Relaxed structures: Ni(001) on YTaO4(−111) (M′-fergusonite structure)

The metal film is strained to fit the substrate, and the learned potential PET-MAD placed it. DFT then relaxed the substrate's upper half and the film's two nearest planes, with the rest of the film rigid.

The substrate's slab alone (24 O, 6 Ta and 6 Y atoms), relaxed in r2SCAN+rVV10:
36
Lattice="6.9272 0 0 3.3222 6.6696 0 0 0 26.5098" pbc="T T F"
O 5.484 6.025 5.5
O 4.481 2.156 5.817
O 9.308 6.428 5.918
O 7.283 2.596 6.27
Y 2.456 1.751 6.638
O 2.725 4.014 6.606
Ta 4.143 5.379 6.612
Y 7.542 4.918 6.705
Ta 5.84 1.455 6.784
O 5.454 4.443 7.593
O 0.782 0.295 7.666
O 4.092 0.344 7.735
O 5.765 1.886 8.756
O 2.425 2.093 8.893
O 7.867 4.472 8.924
O 3.652 4.917 9.601
Ta 4.082 0.858 9.661
Y 5.743 4.022 9.783
Y 0.618 0.554 9.878
Ta 2.275 3.72 10.025
O 6.051 6.323 10.116
O 5.428 0.114 10.74
O 3.928 2.483 10.773
O 7.522 2.693 10.913
O 2.27 4.237 11.939
O 5.572 4.272 12
O 0.898 0.139 12.072
Ta 7.441 3.12 12.888
Y 3.904 2.825 13.032
Ta 5.536 5.868 13.042
Y 9.066 6.333 12.963
O 3.634 0.563 13.063
O 6.001 1.981 13.408
O 7.298 4.819 13.746
O 1.877 2.423 13.852
O 4.202 5.227 14.163

The strained film alone (32 Ni atoms), relaxed in r2SCAN+rVV10:
32
Lattice="6.9272 0 0 3.3222 6.6696 0 0 0 26.5098" pbc="T T F"
Ni 1.502 1.531 16.27
Ni 4.965 1.531 16.27
Ni 3.198 3.199 16.27
Ni 6.662 3.199 16.27
Ni 4.895 4.866 16.27
Ni 8.358 4.866 16.27
Ni 6.591 6.533 16.27
Ni 10.055 6.533 16.27
Ni 3.233 1.531 17.987
Ni 6.697 1.531 17.987
Ni 4.93 3.199 17.987
Ni 8.393 3.199 17.987
Ni 3.163 4.866 17.987
Ni 6.626 4.866 17.987
Ni 4.859 6.534 17.987
Ni 8.323 6.534 17.987
Ni 1.501 1.531 19.791
Ni 4.965 1.531 19.791
Ni 3.198 3.198 19.791
Ni 6.661 3.198 19.791
Ni 4.894 4.866 19.791
Ni 8.358 4.866 19.791
Ni 6.59 6.533 19.791
Ni 10.054 6.533 19.791
Ni 3.233 1.531 21.524
Ni 6.696 1.531 21.524
Ni 4.929 3.198 21.524
Ni 8.393 3.198 21.524
Ni 3.162 4.865 21.524
Ni 6.626 4.865 21.524
Ni 4.859 6.533 21.524
Ni 8.322 6.533 21.524
